Relaxed structures: Li2MnSnSe4

Biaxial strain was applied to Li2MnSnSe4 in the (001) plane. Positive strain is tensile. The atoms and the rest of the lattice relaxed, so that the only stress is the imposed one.

Li2MnSnSe4 (I-4), spin-polarized, relaxed in HSE06:
{"group": "I-4", "cell": {"a": 5.969, "c": 11.553}, "sites": [["Li", "2a", 0, 0, 0], ["Li", "2c", 0, 0.5, 0.25], ["Mn", "2b", 0, 0, 0.5], ["Se", "8g", 0.2452, 0.7474, 0.8761], ["Sn", "2d", 0, 0.5, 0.75]]}

Li2MnSnSe4 (I-4), -3% biaxial strain in the (001) plane, spin-polarized, relaxed in HSE06:
{"group": "I-4", "cell": {"a": 5.791, "c": 11.962}, "sites": [["Li", "2a", 0, 0, 0], ["Li", "2c", 0, 0.5, 0.25], ["Mn", "2b", 0, 0, 0.5], ["Se", "8g", 0.2475, 0.7522, 0.8751], ["Sn", "2d", 0, 0.5, 0.75]]}

Li2MnSnSe4 (I-4), -3% biaxial strain in the (001) plane, spin-polarized, relaxed in PBEsol:
{"group": "I-4", "cell": {"a": 5.724, "c": 11.811}, "sites": [["Li", "2a", 0, 0, 0], ["Li", "2c", 0, 0.5, 0.25], ["Mn", "2b", 0, 0, 0.5], ["Se", "8g", 0.2445, 0.7489, 0.3784], ["Sn", "2d", 0, 0.5, 0.75]]}

Li2MnSnSe4 (I-4), -3% biaxial strain in the (001) plane, spin-polarized, relaxed in r2SCAN:
{"group": "I-4", "cell": {"a": 5.778, "c": 11.935}, "sites": [["Li", "2a", 0, 0, 0], ["Li", "2c", 0, 0.5, 0.25], ["Mn", "2b", 0, 0, 0.5], ["Se", "8g", 0.2488, 0.2502, 0.1237], ["Sn", "2d", 0, 0.5, 0.75]]}

Li2MnSnSe4 (I-4), -1.5% biaxial strain in the (001) plane, spin-polarized, relaxed in HSE06:
{"group": "I-4", "cell": {"a": 5.88, "c": 11.761}, "sites": [["Li", "2a", 0, 0, 0], ["Li", "2c", 0, 0.5, 0.25], ["Mn", "2b", 0, 0, 0.5], ["Se", "8g", 0.2463, 0.7497, 0.8756], ["Sn", "2d", 0, 0.5, 0.75]]}

Li2MnSnSe4 (I-4), -1.5% biaxial strain in the (001) plane, spin-polarized, relaxed in PBEsol:
{"group": "I-4", "cell": {"a": 5.813, "c": 11.597}, "sites": [["Li", "2a", 0, 0, 0], ["Li", "2c", 0, 0.5, 0.25], ["Mn", "2b", 0, 0, 0.5], ["Se", "8g", 0.2458, 0.7512, 0.379], ["Sn", "2d", 0, 0.5, 0.75]]}

Li2MnSnSe4 (I-4), -1.5% biaxial strain in the (001) plane, spin-polarized, relaxed in r2SCAN:
{"group": "I-4", "cell": {"a": 5.867, "c": 11.729}, "sites": [["Li", "2a", 0, 0, 0], ["Li", "2c", 0, 0.5, 0.25], ["Mn", "2b", 0, 0, 0.5], ["Se", "8g", 0.2488, 0.2509, 0.6233], ["Sn", "2d", 0, 0.5, 0.75]]}

Li2MnSnSe4 (I-4), +1.5% biaxial strain in the (001) plane, spin-polarized, relaxed in HSE06:
{"group": "I-4", "cell": {"a": 6.059, "c": 11.335}, "sites": [["Li", "2a", 0, 0, 0], ["Li", "2c", 0, 0.5, 0.25], ["Mn", "2b", 0, 0, 0.5], ["Se", "8g", 0.2441, 0.745, 0.8768], ["Sn", "2d", 0, 0.5, 0.75]]}

Li2MnSnSe4 (I-4), +1.5% biaxial strain in the (001) plane, spin-polarized, relaxed in PBEsol:
{"group": "I-4", "cell": {"a": 5.99, "c": 11.143}, "sites": [["Li", "2a", 0, 0, 0], ["Li", "2c", 0, 0.5, 0.25], ["Mn", "2b", 0, 0, 0.5], ["Se", "8g", 0.2443, 0.2482, 0.6196], ["Sn", "2d", 0, 0.5, 0.75]]}

Li2MnSnSe4 (I-4), +1.5% biaxial strain in the (001) plane, spin-polarized, relaxed in r2SCAN:
{"group": "I-4", "cell": {"a": 6.046, "c": 11.293}, "sites": [["Li", "2a", 0, 0, 0], ["Li", "2c", 0, 0.5, 0.25], ["Mn", "2b", 0, 0, 0.5], ["Se", "8g", 0.2443, 0.2531, 0.6221], ["Sn", "2d", 0, 0.5, 0.75]]}

Li2MnSnSe4 (I-4), +3% biaxial strain in the (001) plane, spin-polarized, relaxed in HSE06:
{"group": "I-4", "cell": {"a": 6.149, "c": 11.108}, "sites": [["Li", "2a", 0, 0, 0], ["Li", "2c", 0, 0.5, 0.25], ["Mn", "2b", 0, 0, 0.5], ["Se", "8g", 0.2427, 0.2569, 0.6225], ["Sn", "2d", 0, 0.5, 0.75]]}

Li2MnSnSe4 (I-4), +3% biaxial strain in the (001) plane, spin-polarized, relaxed in PBEsol:
{"group": "I-4", "cell": {"a": 6.078, "c": 10.901}, "sites": [["Li", "2a", 0, 0, 0], ["Li", "2c", 0, 0.5, 0.25], ["Mn", "2b", 0, 0, 0.5], ["Se", "8g", 0.2422, 0.2494, 0.6188], ["Sn", "2d", 0, 0.5, 0.75]]}

Li2MnSnSe4 (I-4), +3% biaxial strain in the (001) plane, spin-polarized, relaxed in r2SCAN:
{"group": "I-4", "cell": {"a": 6.135, "c": 11.061}, "sites": [["Li", "2a", 0, 0, 0], ["Li", "2c", 0, 0.5, 0.25], ["Mn", "2b", 0, 0, 0.5], ["Se", "8g", 0.242, 0.2542, 0.6214], ["Sn", "2d", 0, 0.5, 0.75]]}

Li2MnSnSe4 (I-4), +3% biaxial strain in the (001) plane, other dimensions held, spin-polarized, relaxed in HSE06:
{"group": "I-4", "cell": {"a": 6.149, "c": 11.552}, "sites": [["Li", "2a", 0, 0, 0], ["Li", "2c", 0, 0.5, 0.25], ["Mn", "2b", 0, 0, 0.5], ["Se", "8g", 0.2393, 0.2568, 0.6237], ["Sn", "2d", 0, 0.5, 0.75]]}

Li2MnSnSe4 (I-4), +3% biaxial strain in the (001) plane, other dimensions held, spin-polarized, relaxed in PBEsol:
{"group": "I-4", "cell": {"a": 6.078, "c": 11.374}, "sites": [["Li", "2a", 0, 0, 0], ["Li", "2c", 0, 0.5, 0.25], ["Mn", "2b", 0, 0, 0.5], ["Se", "8g", 0.2382, 0.249, 0.6201], ["Sn", "2d", 0, 0.5, 0.75]]}

Li2MnSnSe4 (I-4), +3% biaxial strain in the (001) plane, other dimensions held, spin-polarized, relaxed in r2SCAN:
{"group": "I-4", "cell": {"a": 6.135, "c": 11.515}, "sites": [["Li", "2a", 0, 0, 0], ["Li", "2c", 0, 0.5, 0.25], ["Mn", "2b", 0, 0, 0.5], ["Se", "8g", 0.2385, 0.254, 0.6225], ["Sn", "2d", 0, 0.5, 0.75]]}
